Relaxed structures from a DFT study of interstitial H in amorphous In-Zn oxide (In:Zn = 1:1)

They can include metastable forms and reference structures, such as a clean host or a free molecule. Learned potentials proposed many of the starting structures, and made any amorphous part.

A periodic cell (HIn36O90Zn36, charge -1), relaxed in r2SCAN:
163
Lattice="12.6765 0 0 0 12.6765 0 0 0 12.6765" pbc="T T T"
O 12.675 1.441 0.091
In 7.66 3.304 0.083
O 11.873 4.942 0.065
Zn 12.523 10.946 0.098
O 11.542 9.174 0.189
H 9.212 2.47 0.433
Zn 1.815 1.732 0.507
O 8.639 5.128 0.581
Zn 7.066 10.306 0.794
In 1.101 5.281 0.87
O 0.91 7.45 0.896
O 5.662 6.621 1.009
In 4.359 4.965 1.196
Zn 10.415 4.994 1.405
Zn 7.641 6.529 1.404
O 3.484 9.807 1.439
O 9.665 0.359 1.638
Zn 11.631 1.001 1.663
Zn 2.444 8.194 1.743
O 8.879 9.689 1.744
O 4.889 1.174 1.824
O 11.018 3.079 1.827
O 1.797 3.266 1.835
Zn 11.931 8.063 1.795
O 12.24 11.71 1.845
In 3.995 11.867 1.826
O 2.327 0.428 1.91
O 7.354 2.395 2.065
O 6.152 11.313 2.135
O 10.471 6.801 2.23
Zn 6.734 0.575 2.318
Zn 9.341 2.241 2.484
O 3.369 6.527 2.503
In 10.308 11.137 2.476
Zn 3.371 2.329 2.675
Zn 5.237 7.376 2.72
O 0.433 5.534 2.793
O 4.732 3.902 2.985
Zn 0.991 12.429 3.023
In 0.091 3.435 3.258
O 7.446 7.02 3.265
In 9.251 8.282 3.341
O 11.227 9.286 3.277
Zn 6.737 3.429 3.524
O 12.458 1.345 3.582
O 1.711 8.546 3.58
Zn 11.407 6.165 3.896
O 5.049 8.794 3.921
Zn 3.24 9.657 3.929
In 1.907 6.362 4.123
In 6.378 10.505 4.087
O 3.911 11.533 4.095
O 11.11 4.303 4.223
O 6.757 0.044 4.281
O 8.6 2.648 4.327
Zn 0.171 9.54 4.332
O 10.177 12.035 4.373
O 3.375 1.888 4.556
O 8.263 9.724 4.629
O 0.794 11.405 4.65
Zn 4.509 4.603 4.826
O 1.353 4.221 4.949
In 4.896 0.65 4.958
O 6.47 4.605 5.007
O 9.808 7.037 5.017
In 7.892 6.155 5.195
O 0.077 6.769 5.213
In 11.863 0.318 5.336
O 3.723 6.288 5.472
In 8.127 1.054 5.579
In 10.061 3.526 5.722
In 9.548 10.829 5.934
In 4.763 8.2 6.003
O 2.977 9.415 6.004
In 2.438 11.54 6.037
In 2.115 2.707 6.065
O 5.954 10.074 6.116
O 1.132 0.869 6.234
O 12.532 9.146 6.233
O 10.193 1.525 6.27
Zn 11.139 7.772 6.262
O 6.313 1.984 6.387
Zn 0.279 5.219 6.378
O 6.745 7.389 6.428
O 3.92 3.597 6.729
O 8.666 4.772 6.691
Zn 1.555 8.268 6.779
Zn 7.665 9.057 6.811
Zn 6.883 3.886 6.913
O 8.089 12.103 6.923
O 4.348 12.571 6.85
O 11.056 11.867 7.035
O 11.457 4.288 7.157
O 9.585 9.127 7.163
O 1.652 6.218 7.456
Zn 12.221 10.45 7.545
In 3.666 5.523 7.665
In 6.076 11.386 7.679
O 1.323 11.364 7.816
In 4.771 1.923 7.86
O 4.475 7.532 8.042
O 1.343 3.021 8.093
O 5.873 5.022 8.148
Zn 9.942 5.5 8.096
O 11.393 6.999 8.095
In 9.832 0.607 8.218
In 1.047 0.739 8.344
O 8.423 2.135 8.628
In 6.534 7.092 8.588
O 6.739 9.487 8.671
O 1.682 8.636 8.761
In 12.098 3.384 8.93
Zn 0.536 7.025 8.87
O 3.077 1.32 8.95
O 11.765 1.274 8.955
O 8.59 6.764 8.967
In 10.128 8.297 9.148
Zn 3.574 8.65 9.314
O 11.775 9.921 9.382
O 6.023 12.242 9.542
O 5.492 2.396 9.74
Zn 7.155 1.203 9.832
O 10.571 4.598 9.783
O 3.527 4.896 9.761
In 1.21 10.425 9.797
O 8.974 12.323 9.878
O 3.429 10.565 9.967
Zn 9.279 3.111 10.068
In 2.418 3.152 10.128
Zn 10.427 11.04 10.221
In 5.705 4.415 10.262
O 1.192 12.539 10.33
O 9.115 9.561 10.415
In 7.25 10.646 10.451
In 3.373 12.634 10.491
O 6.28 6.449 10.595
O 0.473 3.428 10.734
O 7.816 4.182 10.78
O 0.733 6.693 10.759
Zn 12.135 0.756 10.978
Zn 11.647 5.767 11.015
Zn 2.728 6.323 11.009
In 8.472 6.172 11.122
O 10.344 7.214 11.109
O 10.373 1.984 11.239
O 3.763 7.944 11.189
O 3.129 1.884 11.705
O 11.138 11.917 11.761
O 7.145 1.307 11.86
Zn 0.391 8.266 11.875
O 1.355 9.999 11.869
Zn 5.778 7.707 11.98
O 5.903 9.668 11.963
In 3.73 9.933 12.018
In 9.231 0.371 12.147
Zn 11.668 3.058 12.311
O 8.227 11.201 12.259
O 4.263 12.106 12.309
In 5.112 1.573 12.418
In 9.546 8.978 12.407
O 5.531 3.725 12.478
O 2.827 5.086 12.482
O 7.905 7.719 12.53

A periodic cell (HIn36O90Zn36, charge -1), relaxed in HSE06:
163
Lattice="12.6765 0 0 0 12.6765 0 0 0 12.6765" pbc="T T T"
O 0.003 1.444 0.097
In 7.651 3.291 0.08
O 11.891 4.933 0.071
Zn 12.515 10.932 0.089
O 11.553 9.144 0.178
H 9.196 2.424 0.4
Zn 1.815 1.738 0.523
O 8.628 5.096 0.597
Zn 7.092 10.336 0.781
In 1.103 5.279 0.893
O 0.929 7.441 0.909
O 5.66 6.624 1.023
In 4.369 4.973 1.197
Zn 10.412 4.987 1.398
Zn 7.637 6.507 1.409
O 3.487 9.818 1.407
O 9.685 0.347 1.645
Zn 11.635 0.99 1.663
O 8.919 9.682 1.698
O 4.892 1.169 1.797
O 11.006 3.076 1.838
Zn 11.941 8.048 1.795
Zn 2.459 8.2 1.758
O 12.258 11.696 1.843
In 4.004 11.863 1.814
O 2.35 0.432 1.921
O 1.788 3.265 1.85
O 7.362 2.398 2.066
O 6.16 11.304 2.148
O 10.471 6.795 2.233
Zn 6.72 0.582 2.331
Zn 9.337 2.224 2.499
O 3.376 6.527 2.525
In 10.334 11.122 2.458
Zn 3.376 2.325 2.684
Zn 5.236 7.373 2.739
O 0.437 5.526 2.805
O 4.734 3.91 2.974
Zn 0.997 12.435 3.023
In 0.082 3.433 3.263
O 7.47 7.028 3.267
In 9.262 8.291 3.331
O 11.24 9.271 3.264
Zn 6.74 3.441 3.522
O 12.463 1.347 3.59
O 1.727 8.548 3.594
Zn 11.393 6.15 3.91
O 5.058 8.798 3.939
Zn 3.249 9.663 3.959
In 1.9 6.369 4.122
In 6.382 10.509 4.092
O 3.917 11.535 4.077
O 11.113 4.287 4.242
O 6.735 0.063 4.297
O 8.58 2.649 4.346
Zn 0.174 9.548 4.333
O 10.248 11.983 4.356
O 3.402 1.907 4.573
O 8.276 9.752 4.587
O 0.826 11.404 4.653
Zn 4.506 4.618 4.819
In 4.869 0.619 4.96
O 1.35 4.207 4.952
O 6.47 4.639 4.995
O 9.804 7.058 5.014
In 7.897 6.178 5.198
O 0.08 6.766 5.211
In 11.867 0.31 5.33
O 3.714 6.296 5.479
In 8.078 1.092 5.616
In 10.057 3.518 5.731
In 9.533 10.849 5.914
In 4.773 8.203 6.011
O 2.996 9.429 6.022
In 2.113 2.702 6.061
O 5.967 10.079 6.117
In 2.422 11.531 6.064
O 1.135 0.867 6.234
O 12.54 9.15 6.234
O 10.174 1.516 6.252
Zn 11.143 7.782 6.264
O 6.289 2.007 6.409
Zn 0.285 5.215 6.373
O 6.751 7.398 6.435
O 8.668 4.78 6.675
O 3.898 3.602 6.751
Zn 1.562 8.277 6.782
Zn 7.667 9.063 6.847
O 4.336 12.563 6.849
Zn 6.861 3.919 6.897
O 8.076 12.106 6.889
O 11.048 11.872 7.015
O 11.458 4.284 7.157
O 9.584 9.162 7.164
O 1.651 6.22 7.467
Zn 12.192 10.448 7.548
In 3.657 5.529 7.671
In 6.087 11.385 7.672
O 1.302 11.37 7.823
In 4.742 1.923 7.855
O 4.474 7.537 8.039
O 1.34 3.001 8.084
O 5.857 5.04 8.149
Zn 9.944 5.503 8.098
O 11.372 7.019 8.102
In 9.845 0.604 8.208
In 1.038 0.741 8.338
O 8.447 2.121 8.63
In 6.523 7.087 8.589
O 6.752 9.491 8.678
O 1.677 8.646 8.76
O 11.767 1.28 8.933
In 12.101 3.376 8.918
Zn 0.524 7.04 8.868
O 3.068 1.304 8.963
O 8.576 6.777 8.965
In 10.103 8.306 9.15
Zn 3.564 8.656 9.317
O 11.766 9.913 9.384
O 6.067 12.231 9.513
O 5.489 2.415 9.701
Zn 7.146 1.211 9.814
O 10.583 4.585 9.771
O 3.52 4.881 9.764
In 1.199 10.423 9.791
O 9.007 12.302 9.842
O 3.414 10.583 9.976
In 2.413 3.142 10.107
Zn 9.283 3.109 10.071
In 5.704 4.41 10.256
Zn 10.427 11.027 10.254
O 1.164 12.536 10.319
In 7.27 10.661 10.446
O 9.119 9.545 10.468
In 3.303 12.639 10.525
O 6.273 6.44 10.587
O 0.48 3.417 10.709
O 7.813 4.182 10.781
O 0.731 6.69 10.752
Zn 12.123 0.761 10.981
Zn 11.654 5.751 11.016
Zn 2.729 6.314 11.019
In 8.454 6.157 11.107
O 10.323 7.177 11.1
O 10.384 1.978 11.231
O 3.763 7.949 11.184
O 3.126 1.891 11.7
O 7.115 1.339 11.836
O 1.35 10.002 11.849
O 11.132 11.925 11.778
Zn 0.429 8.258 11.886
Zn 5.789 7.703 11.982
O 5.923 9.664 11.956
In 3.761 9.937 12.001
In 9.235 0.396 12.153
O 8.169 11.297 12.235
Zn 11.667 3.052 12.322
O 4.249 12.111 12.299
In 5.104 1.58 12.407
In 9.577 8.882 12.412
O 5.524 3.73 12.473
O 2.827 5.111 12.52
O 7.911 7.679 12.526

A periodic cell (HIn36O90Zn36, charge -1), relaxed in r2SCAN:
163
Lattice="12.6765 0 0 0 12.6765 0 0 0 12.6765" pbc="T T T"
O 12.655 1.531 0.08
O 11.839 5.018 0.069
Zn 12.534 10.885 0.095
O 11.531 9.153 0.18
O 8.628 5.1 0.44
Zn 1.813 1.82 0.55
In 1.07 5.293 0.896
O 0.902 7.457 0.919
Zn 7.106 10.279 0.865
O 5.655 6.649 0.961
In 4.337 5.034 1.066
Zn 10.351 5.072 1.372
Zn 7.639 6.483 1.38
O 3.395 9.903 1.475
O 9.781 0.339 1.571
Zn 11.753 0.931 1.666
O 4.962 1.266 1.718
O 8.94 9.725 1.693
O 11.02 3.144 1.801
Zn 11.925 8.054 1.814
Zn 2.439 8.219 1.767
O 12.345 11.672 1.838
In 4.062 11.944 1.789
O 2.397 0.521 1.947
O 1.8 3.318 1.867
O 7.621 2.346 2.01
O 6.183 11.374 2.132
O 10.444 6.825 2.234
Zn 6.737 0.637 2.325
Zn 9.488 2.173 2.274
O 3.339 6.543 2.459
In 10.39 11.118 2.485
Zn 3.466 2.392 2.599
Zn 5.254 7.405 2.692
O 4.858 3.979 2.774
O 0.354 5.505 2.817
Zn 1.098 12.393 3.026
Zn 6.789 3.683 3.207
O 7.333 7.176 3.181
In 0.058 3.432 3.304
O 8.545 4.673 3.33
In 9.21 8.306 3.292
O 11.244 9.277 3.279
O 12.537 1.332 3.533
H 9.435 4.321 3.596
O 1.712 8.545 3.609
Zn 11.283 6.085 3.927
O 4.992 8.849 3.88
Zn 3.207 9.738 3.908
In 1.871 6.361 4.112
In 6.271 10.621 4.106
O 3.992 11.615 4.081
O 6.696 0.174 4.298
O 10.953 4.173 4.276
Zn 0.175 9.54 4.348
O 10.36 12.047 4.358
O 8.26 9.849 4.522
O 3.596 2.3 4.554
Zn 4.447 4.397 4.741
O 0.888 11.39 4.658
O 1.265 4.198 4.993
O 6.367 4.425 4.998
In 7.886 5.955 4.974
O 9.721 7.104 5
In 4.851 0.77 5.054
O 12.66 6.749 5.159
In 12.035 0.297 5.347
O 3.698 6.159 5.401
In 8.011 1.285 5.615
In 10.063 3.361 5.922
In 4.774 8.127 5.907
In 9.503 10.966 5.902
O 3.026 9.425 5.995
In 2.114 2.744 6.122
O 6.056 9.983 6.107
In 2.495 11.514 6.142
O 1.373 0.812 6.24
Zn 11.13 7.794 6.207
O 12.586 9.124 6.241
O 6.742 7.265 6.285
Zn 7.818 8.83 6.275
Zn 0.243 5.27 6.39
O 6.181 1.972 6.529
O 11.065 1.704 6.601
O 8.629 4.728 6.654
Zn 1.621 8.287 6.797
Zn 6.795 3.917 6.895
O 8.107 12.216 6.909
O 4.365 12.493 6.886
O 3.839 3.52 6.975
O 11.06 11.844 7.05
O 9.543 9.195 7.074
O 11.401 4.446 7.206
O 1.637 6.251 7.424
Zn 12.18 10.398 7.548
In 3.657 5.52 7.64
In 6.168 11.284 7.679
O 1.257 11.367 7.846
O 4.441 7.526 7.946
In 4.738 1.844 8.021
O 1.237 2.959 8.121
O 5.839 5.054 8.147
Zn 9.888 5.558 8.052
O 11.365 7.083 8.069
In 9.944 0.649 8.164
In 0.975 0.744 8.362
In 6.519 7.173 8.505
O 8.516 2.15 8.587
Zn 0.499 7.075 8.834
O 1.745 8.626 8.765
O 6.456 9.423 8.842
In 12.023 3.395 8.9
O 8.564 6.813 8.895
O 3.002 1.311 9.021
In 10.065 8.359 9.081
O 11.749 1.284 9.266
Zn 3.688 8.698 9.283
O 11.756 9.922 9.401
O 6.136 12.228 9.511
Zn 7.261 1.153 9.803
O 10.514 4.615 9.788
O 3.48 4.905 9.754
In 1.218 10.375 9.787
O 5.513 2.334 9.886
O 9.114 12.505 9.928
Zn 9.241 3.157 10.037
O 3.435 10.577 9.995
In 2.324 3.2 10.157
In 5.663 4.452 10.229
Zn 10.416 11.076 10.197
O 9.063 9.629 10.361
O 1.191 12.468 10.354
O 6.261 6.505 10.529
In 7.084 10.541 10.531
In 3.303 12.634 10.548
O 0.37 3.51 10.74
O 7.754 4.229 10.666
O 0.695 6.714 10.719
Zn 11.616 5.787 10.991
In 8.43 6.203 11.045
Zn 2.683 6.36 10.963
O 10.307 7.249 11.041
Zn 12.278 0.667 11.081
O 3.75 7.956 11.166
O 3.069 1.925 11.72
O 9.762 2.395 11.847
O 11.144 11.923 11.789
O 7.2 1.327 11.9
Zn 5.755 7.7 11.95
Zn 0.366 8.233 11.879
O 1.353 9.961 11.866
In 3.679 9.921 12.05
In 9.218 0.297 12.117
O 5.841 9.648 12.103
O 8.157 11.186 12.23
In 5.124 1.652 12.284
Zn 11.588 3.122 12.326
In 9.547 8.968 12.344
O 4.291 12.134 12.293
O 5.568 3.772 12.419
O 2.749 5.089 12.425
O 7.914 7.716 12.516
In 7.759 3.279 12.605

A periodic cell (HIn36O90Zn36, charge -1), relaxed in HSE06:
163
Lattice="12.6765 0 0 0 12.6765 0 0 0 12.6765" pbc="T T T"
O 12.655 1.531 0.073
O 11.853 5.01 0.08
Zn 12.519 10.876 0.087
O 11.529 9.136 0.169
O 8.62 5.084 0.449
Zn 1.812 1.819 0.549
Zn 7.116 10.305 0.846
In 1.071 5.292 0.915
O 0.909 7.452 0.935
O 5.654 6.649 0.969
In 4.35 5.037 1.074
Zn 10.348 5.068 1.374
Zn 7.639 6.482 1.379
O 3.406 9.903 1.436
O 9.786 0.329 1.563
Zn 11.752 0.92 1.657
O 4.954 1.257 1.699
O 8.96 9.723 1.675
O 11.015 3.138 1.813
Zn 11.921 8.052 1.81
Zn 2.449 8.223 1.779
O 12.343 11.663 1.836
In 4.064 11.935 1.776
O 2.405 0.509 1.941
O 1.789 3.308 1.872
O 7.616 2.351 2.005
O 6.183 11.365 2.135
O 10.447 6.822 2.245
Zn 6.717 0.643 2.333
Zn 9.482 2.154 2.275
O 3.351 6.547 2.481
In 10.397 11.113 2.48
Zn 3.459 2.38 2.611
Zn 5.261 7.399 2.711
O 4.854 3.977 2.772
O 0.373 5.496 2.831
Zn 1.092 12.401 3.023
Zn 6.796 3.683 3.219
O 7.351 7.18 3.183
In 0.053 3.429 3.31
In 9.216 8.315 3.291
O 11.246 9.277 3.273
O 8.547 4.673 3.354
O 12.532 1.332 3.534
H 9.436 4.326 3.609
O 1.726 8.553 3.619
Zn 11.285 6.085 3.94
O 4.998 8.847 3.9
Zn 3.218 9.744 3.943
In 1.872 6.373 4.109
In 6.267 10.624 4.103
O 4.007 11.612 4.057
O 6.678 0.179 4.301
O 10.956 4.172 4.28
Zn 0.178 9.552 4.348
O 10.382 12.016 4.353
O 8.257 9.856 4.516
O 3.6 2.278 4.564
Zn 4.45 4.424 4.729
O 0.905 11.4 4.665
O 1.261 4.174 4.997
O 6.366 4.452 4.997
In 7.895 5.965 4.978
O 9.718 7.121 4.998
In 4.839 0.747 5.059
O -0.001 6.748 5.162
In 12.027 0.299 5.341
O 3.683 6.169 5.408
In 7.988 1.292 5.625
In 10.07 3.374 5.925
In 4.78 8.136 5.92
In 9.493 10.979 5.896
O 3.034 9.439 6.013
In 2.119 2.733 6.117
O 6.053 9.995 6.101
O 1.362 0.815 6.247
Zn 11.131 7.803 6.211
O 12.583 9.132 6.239
In 2.477 11.516 6.167
O 6.743 7.272 6.288
Zn 7.818 8.839 6.268
Zn 0.261 5.265 6.388
O 6.161 1.973 6.531
O 11.035 1.695 6.569
O 8.639 4.734 6.648
Zn 1.616 8.294 6.796
Zn 6.794 3.93 6.886
O 8.093 12.214 6.886
O 4.348 12.486 6.878
O 3.82 3.525 6.986
O 11.046 11.853 7.04
O 9.539 9.216 7.075
O 11.418 4.435 7.213
O 1.641 6.253 7.441
Zn 12.161 10.406 7.547
In 3.653 5.522 7.647
In 6.186 11.279 7.67
O 4.443 7.526 7.945
O 1.24 11.378 7.853
In 4.723 1.855 8.012
O 1.247 2.945 8.119
O 5.829 5.06 8.148
Zn 9.897 5.553 8.064
O 11.348 7.093 8.075
In 9.957 0.664 8.159
In 0.979 0.749 8.361
In 6.516 7.17 8.504
O 8.531 2.146 8.596
Zn 0.489 7.088 8.836
O 1.728 8.641 8.762
O 6.499 9.418 8.821
In 12.048 3.401 8.905
O 8.556 6.815 8.899
O 3.009 1.297 9.025
In 10.044 8.361 9.079
O 11.76 1.3 9.244
Zn 3.656 8.688 9.285
O 11.751 9.918 9.397
O 6.174 12.204 9.491
Zn 7.261 1.148 9.794
O 10.534 4.596 9.786
O 3.482 4.888 9.761
In 1.207 10.383 9.784
O 5.514 2.343 9.858
O 9.15 12.515 9.916
O 3.421 10.586 9.999
In 2.334 3.183 10.139
Zn 9.244 3.158 10.052
In 5.668 4.446 10.22
Zn 10.417 11.069 10.209
O 1.183 12.472 10.345
O 9.073 9.617 10.389
O 6.256 6.499 10.521
In 7.091 10.527 10.52
In 3.273 12.635 10.563
O 0.396 3.5 10.729
O 7.754 4.237 10.674
O 0.691 6.713 10.717
Zn 11.614 5.781 11.003
In 8.413 6.203 11.04
Zn 2.678 6.341 10.975
O 10.287 7.226 11.037
Zn 12.271 0.676 11.069
O 3.74 7.956 11.163
O 3.077 1.927 11.712
O 1.345 9.966 11.848
O 11.144 11.934 11.788
O 7.189 1.347 11.89
O 9.754 2.387 11.859
Zn 5.748 7.692 11.949
Zn 0.395 8.231 11.892
In 3.694 9.923 12.03
In 9.218 0.3 12.105
O 5.85 9.644 12.079
O 8.129 11.226 12.203
In 5.122 1.657 12.282
In 9.559 8.922 12.345
O 4.284 12.137 12.281
Zn 11.581 3.117 12.353
O 5.562 3.772 12.411
O 2.755 5.116 12.468
O 7.917 7.702 12.511
In 7.747 3.28 12.603

A periodic cell (In36O90Zn36), relaxed in r2SCAN:
162
Lattice="12.6765 0 0 0 12.6765 0 0 0 12.6765" pbc="T T T"
O 12.65 1.558 0.023
In 7.769 3.245 0.097
Zn 12.557 10.934 0.107
O 11.711 4.989 0.198
O 11.58 9.174 0.188
Zn 1.811 1.781 0.514
In 1.03 5.269 0.849
Zn 7.086 10.296 0.821
O 0.935 7.441 0.897
O 5.673 6.67 0.974
In 4.365 5.019 1.102
Zn 7.63 6.4 1.447
O 3.495 9.815 1.429
O 9.744 0.315 1.6
Zn 11.705 0.972 1.64
O 8.347 4.633 1.617
Zn 2.471 8.189 1.744
O 8.911 9.689 1.673
O 2.302 0.423 1.844
O 4.884 1.197 1.828
O 10.995 2.951 1.845
O 1.786 3.288 1.85
Zn 10.343 4.893 1.777
Zn 11.961 8.048 1.8
O 12.303 11.721 1.84
In 3.985 11.891 1.814
O 7.541 2.152 1.922
O 6.13 11.292 2.144
O 10.451 6.84 2.228
Zn 6.717 0.509 2.307
O 3.429 6.533 2.529
In 10.366 11.127 2.461
Zn 9.423 2.046 2.6
Zn 3.429 2.407 2.65
Zn 5.29 7.475 2.673
O 4.874 3.926 2.813
O 0.442 5.55 2.805
Zn 1.045 12.455 3.054
Zn 7.066 3.616 3.184
In 0.105 3.452 3.29
O 7.415 7.15 3.257
In 9.245 8.331 3.319
O 11.254 9.299 3.262
O 12.5 1.372 3.596
O 1.718 8.565 3.567
Zn 11.441 6.258 3.918
O 5.027 8.85 3.913
Zn 3.223 9.713 3.918
O 10.998 4.383 4.058
In 1.917 6.385 4.116
In 6.365 10.547 4.109
O 3.888 11.591 4.1
O 6.742 0.068 4.305
O 8.616 2.636 4.298
Zn 0.192 9.582 4.33
Zn 4.681 4.916 4.448
O 10.244 12.062 4.352
O 3.367 1.955 4.521
O 8.285 9.8 4.611
O 0.812 11.443 4.67
O 6.566 4.637 4.82
In 4.895 0.742 4.958
O 1.294 4.228 4.983
O 9.827 7.105 5.008
In 7.919 6.212 5.145
O 0.11 6.814 5.226
In 11.893 0.363 5.347
O 3.761 6.271 5.436
In 8.09 1.117 5.611
In 10.066 3.575 5.654
In 9.564 10.908 5.925
In 4.752 8.241 5.976
O 2.971 9.448 5.997
In 2.151 2.744 6.079
O 5.965 10.1 6.126
In 2.465 11.584 6.051
O 12.54 9.201 6.232
O 1.14 0.916 6.267
O 10.196 1.588 6.285
Zn 11.141 7.845 6.253
O 6.31 2.034 6.409
Zn 0.301 5.271 6.41
O 6.746 7.435 6.368
O 8.657 4.797 6.632
Zn 6.807 3.96 6.764
Zn 1.554 8.298 6.776
Zn 7.693 9.093 6.766
O 3.887 3.54 6.892
O 8.112 12.16 6.949
O 4.369 12.611 6.852
O 11.453 4.318 7.113
O 9.607 9.205 7.15
O 11.08 11.943 7.058
O 1.687 6.236 7.457
Zn 12.24 10.51 7.541
In 3.699 5.506 7.641
In 6.088 11.417 7.68
O 1.337 11.409 7.83
In 4.792 1.932 7.924
Zn 9.961 5.54 8.013
O 4.46 7.549 7.995
O 1.299 3.009 8.145
O 5.902 5.05 8.117
O 11.418 7.027 8.06
In 9.851 0.647 8.234
In 1.046 0.785 8.377
In 6.519 7.137 8.499
O 8.458 2.154 8.718
O 6.76 9.509 8.66
O 8.614 6.86 8.817
O 1.687 8.645 8.758
In 12.083 3.451 8.93
Zn 0.548 7.029 8.872
O 3.081 1.347 8.995
In 10.188 8.375 9.109
O 11.733 1.339 9.168
Zn 3.585 8.646 9.304
O 11.78 9.971 9.381
O 6.042 12.25 9.555
O 5.547 2.425 9.783
O 10.513 4.62 9.757
O 3.553 4.919 9.77
In 1.248 10.429 9.787
Zn 7.17 1.197 9.871
O 9.044 12.377 9.931
O 3.468 10.563 9.97
Zn 9.224 3.188 10.107
In 2.379 3.214 10.166
In 5.721 4.454 10.272
Zn 10.434 11.043 10.276
O 1.247 12.527 10.336
O 6.308 6.517 10.5
O 9.126 9.54 10.484
In 7.232 10.61 10.462
In 3.429 12.646 10.492
O 0.423 3.658 10.756
O 0.728 6.7 10.762
O 7.851 4.331 10.949
In 8.508 6.288 10.868
Zn 12.289 0.696 11.027
Zn 2.712 6.333 10.991
O 10.419 7.215 11.014
Zn 11.685 5.696 11.059
O 3.771 7.942 11.179
O 3.116 1.919 11.715
O 11.156 11.985 11.786
O 7.147 1.356 11.885
O 9.72 2.4 11.879
Zn 5.757 7.662 11.945
Zn 0.427 8.268 11.873
O 1.372 10.006 11.858
O 5.955 9.594 11.992
In 3.768 9.934 12.018
In 9.197 0.323 12.162
O 8.116 11.26 12.245
O 4.311 12.112 12.302
In 5.114 1.637 12.429
O 5.561 3.767 12.447
In 9.61 8.826 12.429
Zn 11.495 3.102 12.463
O 2.77 5.092 12.47
O 8.069 7.444 12.568
